Relaxed structures: P63/mmc AgAlO2(10-10) on Pm-3m BaSnO3(110)

2 cells of AgAlO2(10-10) on 3 of BaSnO3(110), with [1-210] along [1-10]; the film is strained by +1.6% and +1.2% in the plane and −0.5% along its normal. The learned potential PET-MAD placed the film on the substrate, for up to three pairs of terminations. DFT then relaxed up to 6 Å on each side of the interface, with the rest of the substrate held and the rest of the film rigid, and the same atoms of each slab alone.

The interface (32 Ag, 32 Al, 21 Ba, 127 O and 21 Sn atoms), relaxed in r2SCAN+rVV10:
233
Lattice="0 5.8312 0 -12.3698 0 0 0 0 53.76" pbc="T T F"
O -10.307 4.471 6.749
O -6.184 4.471 6.749
O -2.061 4.471 6.749
Ba -8.245 5.684 7.757
Ba -4.122 5.684 7.757
Ba 0.001 5.684 7.757
O -8.245 2.621 7.901
O -4.122 2.621 7.901
O 0.001 2.621 7.901
Sn -10.307 2.974 7.998
Sn -6.183 2.974 7.998
Sn -2.06 2.974 7.998
O -10.308 1.304 9.197
O -6.185 1.304 9.197
O -2.061 1.304 9.197
O -10.312 4.23 9.569
O -6.188 4.23 9.569
O -2.065 4.23 9.569
O -8.247 0.017 10.828
O -4.124 0.017 10.828
O -0.001 0.017 10.828
Sn -10.309 5.826 10.832
Sn -6.185 5.826 10.832
Sn -2.062 5.826 10.832
Ba -8.249 2.889 10.879
Ba -4.126 2.889 10.879
Ba -0.003 2.889 10.879
O -10.308 1.458 12.301
O -6.185 1.458 12.301
O -2.062 1.458 12.301
O -10.308 4.373 12.301
O -6.185 4.373 12.301
O -2.062 4.373 12.301
Ba -8.246 0 13.759
Ba -4.123 0 13.759
Ba 0 0 13.759
Sn -10.308 2.916 13.759
O -8.246 2.916 13.759
Sn -6.185 2.916 13.759
O -4.123 2.916 13.759
Sn -2.062 2.916 13.759
O 0 2.916 13.759
O -10.308 1.458 15.217
O -6.185 1.458 15.217
O -2.062 1.458 15.217
O -10.308 4.373 15.217
O -6.185 4.373 15.217
O -2.062 4.373 15.217
Sn -10.308 0 16.674
O -8.246 0 16.674
Sn -6.185 0 16.674
O -4.123 0 16.674
Sn -2.062 0 16.674
O 0 0 16.674
Ba -8.246 2.916 16.674
Ba -4.123 2.916 16.674
Ba 0 2.916 16.674
O -10.308 1.458 18.132
O -6.185 1.458 18.132
O -2.062 1.458 18.132
O -10.308 4.373 18.132
O -6.185 4.373 18.132
O -2.062 4.373 18.132
Ba -8.246 0 19.59
Ba -4.123 0 19.59
Ba 0 0 19.59
Sn -10.308 2.916 19.59
O -8.246 2.916 19.59
Sn -6.185 2.916 19.59
O -4.123 2.916 19.59
Sn -2.062 2.916 19.59
O 0 2.916 19.59
O -10.308 1.458 21.048
O -6.185 1.458 21.048
O -2.062 1.458 21.048
O -10.308 4.373 21.048
O -6.185 4.373 21.048
O -2.062 4.373 21.048
O -8.246 0.023 22.435
Ba -12.34 2.906 22.437
Ba -4.152 2.906 22.437
O -12.338 0.014 22.509
Sn -10.285 0.004 22.528
Sn -6.207 0.004 22.528
O -4.154 0.014 22.509
Ba -8.246 2.89 22.518
Sn -2.061 5.814 22.495
O -2.062 4.165 23.639
O -10.157 4.368 23.972
O -6.334 4.368 23.972
O -2.061 1.24 24.129
O -10.188 1.353 24.144
O -6.304 1.353 24.144
O -12.331 2.794 25.112
O -4.16 2.793 25.112
Sn -2.061 2.943 25.226
Sn -10.319 2.967 25.422
Sn -6.172 2.967 25.422
Ba -12.341 5.762 25.477
Ba -4.15 5.762 25.476
O -8.245 2.675 25.573
Ba -8.245 5.696 25.656
O -2.06 4.539 26.319
O -10.301 4.23 26.951
O -6.187 4.23 26.952
O -12.303 2.625 28.018
O -4.181 2.628 28.019
Ag -2.057 2.644 28.012
O -12.277 5.679 28.04
O -4.21 5.682 28.039
Ag -2.058 5.694 28.217
Al -11.335 4.142 28.612
Al -5.15 4.145 28.613
Al -11.53 1.247 28.916
Al -4.955 1.25 28.916
O -10.367 2.671 29.523
Ag -8.242 2.685 29.478
O -6.117 2.673 29.524
O -10.354 5.635 29.536
Ag -8.242 5.629 29.527
O -6.13 5.637 29.537
O -12.273 4.15 30.411
O -4.21 4.154 30.411
O -12.306 1.238 30.543
O -4.178 1.241 30.543
Ag -2.057 1.263 30.55
Ag -2.057 4.131 30.477
Al -11.313 2.716 31.248
Al -5.169 2.72 31.249
Al -11.313 5.588 31.246
Al -5.17 5.591 31.247
Ag -8.241 1.241 32.048
Ag -8.242 4.147 32.037
O -10.357 1.238 32.069
O -6.125 1.241 32.07
O -10.358 4.152 32.064
O -6.125 4.155 32.065
O -12.288 2.703 32.903
O -4.194 2.707 32.903
Ag -2.056 2.704 32.936
O -12.288 5.601 32.901
O -4.194 5.605 32.901
Ag -2.056 5.598 32.923
Al -11.334 1.237 33.721
Al -5.149 1.241 33.721
Al -11.334 4.152 33.721
Al -5.149 4.157 33.721
O -10.373 2.698 34.547
O -6.109 2.698 34.547
O -10.373 5.614 34.547
O -6.109 5.614 34.547
Ag -8.24 2.684 34.553
Ag -8.24 5.599 34.553
O -12.294 1.236 35.367
O -4.188 1.246 35.368
Ag -2.055 1.228 35.364
Ag -2.055 4.144 35.364
O -12.294 4.151 35.367
O -4.188 4.161 35.368
Al -11.334 2.695 36.192
Al -5.149 2.699 36.193
Al -11.334 5.61 36.192
Al -5.149 5.615 36.193
O -10.373 1.24 37.019
Ag -8.24 1.226 37.024
O -6.109 1.24 37.019
Ag -8.24 4.142 37.024
O -10.373 4.156 37.019
O -6.109 4.156 37.019
O -12.294 2.694 37.839
O -4.188 2.703 37.839
Ag -2.055 2.686 37.836
O -12.294 5.609 37.839
O -4.188 5.619 37.839
Ag -2.055 5.602 37.836
Al -11.334 1.237 38.664
Al -5.149 1.241 38.665
Al -11.334 4.152 38.664
Al -5.149 4.157 38.665
O -10.373 2.698 39.491
Ag -8.24 2.684 39.496
O -6.109 2.698 39.491
O -10.373 5.614 39.491
Ag -8.24 5.599 39.496
O -6.109 5.614 39.491
O -12.294 1.236 40.31
O -4.188 1.246 40.311
Ag -2.055 1.228 40.308
Ag -2.055 4.144 40.308
O -12.294 4.151 40.31
O -4.188 4.161 40.311
Al -11.334 2.695 41.136
Al -5.149 2.699 41.136
Al -11.334 5.61 41.136
Al -5.149 5.615 41.136
O -10.386 1.237 41.953
Ag -8.24 1.231 41.976
O -6.097 1.24 41.952
Ag -8.24 4.147 41.976
O -10.386 4.152 41.953
O -6.097 4.156 41.952
O -12.31 2.695 42.789
O -4.17 2.698 42.789
Ag -2.054 2.69 42.811
O -12.31 5.611 42.789
O -4.17 5.614 42.789
Ag -2.054 5.606 42.811
Al -11.359 1.237 43.6
Al -5.123 1.241 43.598
Al -11.359 4.152 43.6
Al -5.123 4.157 43.598
O -10.365 2.695 44.352
O -6.116 2.699 44.352
O -10.365 5.61 44.352
O -6.116 5.614 44.352
Ag -8.24 2.689 44.457
Ag -8.24 5.605 44.457
O -12.267 1.237 45.343
O -4.213 1.239 45.341
Ag -2.054 1.233 45.325
Ag -2.054 4.148 45.325
O -12.267 4.153 45.343
O -4.213 4.155 45.341
Al -11.099 2.695 46.036
Al -5.38 2.7 46.036
Al -11.099 5.611 46.036
Al -5.38 5.615 46.036
O -10.355 1.237 46.852
O -6.124 1.241 46.854
O -10.355 4.152 46.852
O -6.124 4.157 46.854
Ag -8.239 1.237 47.02
Ag -8.239 4.152 47.02

The strained slab of P63/mmc AgAlO2(10-10) alone (32 Ag, 32 Al and 64 O atoms), relaxed in r2SCAN+rVV10:
128
Lattice="0 5.8312 0 -12.3698 0 0 0 0 33.6" pbc="T T F"
Ag -2.054 2.695 7.226
Ag -2.054 5.611 7.226
O -12.311 2.694 7.378
O -4.166 2.697 7.379
O -12.311 5.61 7.378
O -4.166 5.612 7.379
Al -11.565 1.236 8.196
Al -4.912 1.239 8.197
Al -11.565 4.152 8.197
Al -4.912 4.155 8.197
O -10.391 2.694 8.883
Ag -8.239 2.693 8.9
O -6.087 2.697 8.883
O -10.391 5.609 8.883
Ag -8.239 5.609 8.9
O -6.086 5.612 8.883
Ag -2.054 1.235 9.778
Ag -2.054 4.151 9.778
O -12.303 1.236 9.869
O -4.176 1.239 9.87
O -12.303 4.151 9.869
O -4.176 4.155 9.87
Al -11.306 2.693 10.628
Al -5.173 2.697 10.629
Al -11.306 5.609 10.628
Al -5.173 5.613 10.629
O -10.353 1.236 11.432
Ag -8.24 1.233 11.42
O -6.127 1.239 11.432
Ag -8.24 4.149 11.42
O -10.353 4.151 11.432
O -6.127 4.155 11.432
O -12.28 2.693 12.27
O -4.199 2.697 12.271
Ag -2.055 2.692 12.257
O -12.28 5.609 12.27
O -4.199 5.613 12.271
Ag -2.055 5.607 12.257
Al -11.333 1.236 13.091
Al -5.148 1.24 13.092
Al -11.333 4.151 13.091
Al -5.148 4.156 13.092
O -10.372 2.697 13.918
Ag -8.239 2.683 13.923
O -6.108 2.697 13.918
O -10.372 5.612 13.918
Ag -8.239 5.598 13.923
O -6.108 5.612 13.918
O -12.293 1.235 14.738
O -4.187 1.244 14.738
Ag -2.054 1.227 14.735
Ag -2.054 4.143 14.735
O -12.293 4.15 14.738
O -4.187 4.16 14.738
Al -11.333 2.693 15.563
Al -5.148 2.698 15.564
Al -11.333 5.609 15.563
Al -5.148 5.614 15.564
O -10.372 1.239 16.39
Ag -8.239 1.225 16.395
O -6.108 1.239 16.39
Ag -8.239 4.141 16.395
O -10.372 4.155 16.39
O -6.108 4.155 16.39
O -12.293 2.692 17.209
O -4.187 2.702 17.21
Ag -2.054 2.685 17.207
O -12.293 5.608 17.209
O -4.187 5.618 17.21
Ag -2.054 5.601 17.207
Al -11.333 1.236 18.035
Al -5.148 1.24 18.036
Al -11.333 4.151 18.035
Al -5.148 4.156 18.036
O -10.372 2.697 18.862
Ag -8.239 2.683 18.867
O -6.108 2.697 18.862
O -10.372 5.612 18.862
Ag -8.239 5.598 18.867
O -6.108 5.612 18.862
O -12.293 1.235 19.681
O -4.187 1.244 19.682
Ag -2.054 1.227 19.679
Ag -2.054 4.143 19.679
O -12.293 4.15 19.681
O -4.187 4.16 19.682
Al -11.333 2.693 20.507
Al -5.148 2.698 20.507
Al -11.333 5.609 20.507
Al -5.148 5.614 20.507
O -10.385 1.236 21.324
Ag -8.239 1.23 21.347
O -6.096 1.239 21.323
Ag -8.239 4.146 21.347
O -10.385 4.151 21.324
O -6.096 4.155 21.323
O -12.309 2.694 22.16
O -4.169 2.697 22.16
Ag -2.053 2.689 22.182
O -12.309 5.609 22.16
O -4.169 5.613 22.16
Ag -2.053 5.604 22.182
Al -11.358 1.236 22.971
Al -5.122 1.24 22.97
Al -11.358 4.151 22.971
Al -5.122 4.155 22.97
O -10.364 2.693 23.723
O -6.115 2.697 23.723
O -10.364 5.609 23.723
O -6.115 5.613 23.723
Ag -8.239 2.688 23.828
Ag -8.239 5.604 23.828
O -12.267 1.236 24.714
O -4.212 1.238 24.712
Ag -2.053 1.232 24.696
Ag -2.053 4.147 24.696
O -12.267 4.151 24.714
O -4.212 4.153 24.712
Al -11.098 2.694 25.407
Al -5.38 2.698 25.407
Al -11.098 5.61 25.407
Al -5.38 5.614 25.407
O -10.354 1.235 26.223
O -6.123 1.24 26.225
O -10.354 4.151 26.223
O -6.123 4.156 26.225
Ag -8.238 1.236 26.39
Ag -8.238 4.151 26.39
